Relaxed structures: Pmmn Ag3Sn(001) on P63/mmc Ti(10-10)

1 cell of Ag3Sn(001) on 2 of Ti(10-10), with [100] along [0001]; the film is strained by −2.6% and −2.7% in the plane and +3.6% along its normal. The learned potential PET-MAD placed the film on the substrate, for up to three pairs of terminations. DFT then relaxed up to 6 Å on each side of the interface, with the rest of the substrate held and the rest of the film rigid, and the same atoms of each slab alone.

The interface (18 Ag, 6 Sn and 20 Ti atoms), relaxed in r2SCAN+rVV10:
44
Lattice="0 4.6375 0 -5.86 0 0 0 0 40.32" pbc="T T F"
Ti -2.942 3.482 6.821
Ti -0.012 3.482 6.821
Ti -4.405 1.16 7.621
Ti -1.475 1.16 7.621
Ti -4.401 3.482 9.209
Ti -1.471 3.482 9.209
Ti -2.934 1.164 10.025
Ti -0.004 1.164 10.025
Ti -2.93 3.478 11.715
Ti 0 3.478 11.715
Ti -4.395 1.159 12.56
Ti -1.465 1.159 12.56
Ti -4.406 3.476 14.247
Ti -1.476 3.476 14.238
Ti -2.925 1.156 15.096
Ti -0.015 1.156 15.093
Ti -2.967 3.472 16.717
Ti -0.016 3.473 16.715
Ti -4.413 1.151 17.523
Ti -1.481 1.151 17.579
Sn -4.442 3.468 19.282
Ag -1.511 3.467 19.251
Ag -2.957 1.148 20.172
Ag -0.048 1.148 20.177
Ag -2.984 3.466 21.886
Ag -0.06 3.466 21.889
Ag -4.448 1.146 22.802
Sn -1.519 1.146 22.813
Sn -4.453 3.465 24.554
Ag -1.524 3.465 24.632
Ag -2.993 1.148 25.526
Ag -0.058 1.145 25.525
Ag -2.985 3.462 27.223
Ag -0.062 3.466 27.225
Ag -4.455 1.145 28.116
Sn -1.525 1.144 28.198
Sn -4.457 3.465 29.874
Ag -1.524 3.463 29.99
Ag -2.977 1.146 30.851
Ag -0.081 1.147 30.856
Ag -2.965 3.467 32.585
Ag -0.083 3.466 32.592
Ag -4.453 1.146 33.331
Sn -1.529 1.153 33.555

The strained slab of Pmmn Ag3Sn(001) alone (18 Ag and 6 Sn atoms), relaxed in r2SCAN+rVV10:
24
Lattice="0 4.6375 0 -5.86 0 0 0 0 28" pbc="T T F"
Sn -4.497 3.458 6.769
Ag -1.566 3.458 7.069
Ag -3.056 1.14 7.802
Ag -0.077 1.139 7.803
Ag -3.049 3.458 9.514
Ag -0.082 3.458 9.515
Ag -4.495 1.139 10.392
Sn -1.565 1.138 10.459
Sn -4.492 3.456 12.179
Ag -1.563 3.456 12.257
Ag -3.032 1.14 13.151
Ag -0.096 1.136 13.15
Ag -3.024 3.454 14.848
Ag -0.101 3.457 14.849
Ag -4.494 1.137 15.741
Sn -1.563 1.136 15.823
Sn -4.496 3.456 17.499
Ag -1.563 3.455 17.614
Ag -3.016 1.137 18.476
Ag -0.12 1.139 18.481
Ag -3.004 3.458 20.21
Ag -0.122 3.458 20.217
Ag -4.492 1.138 20.956
Sn -1.568 1.144 21.18
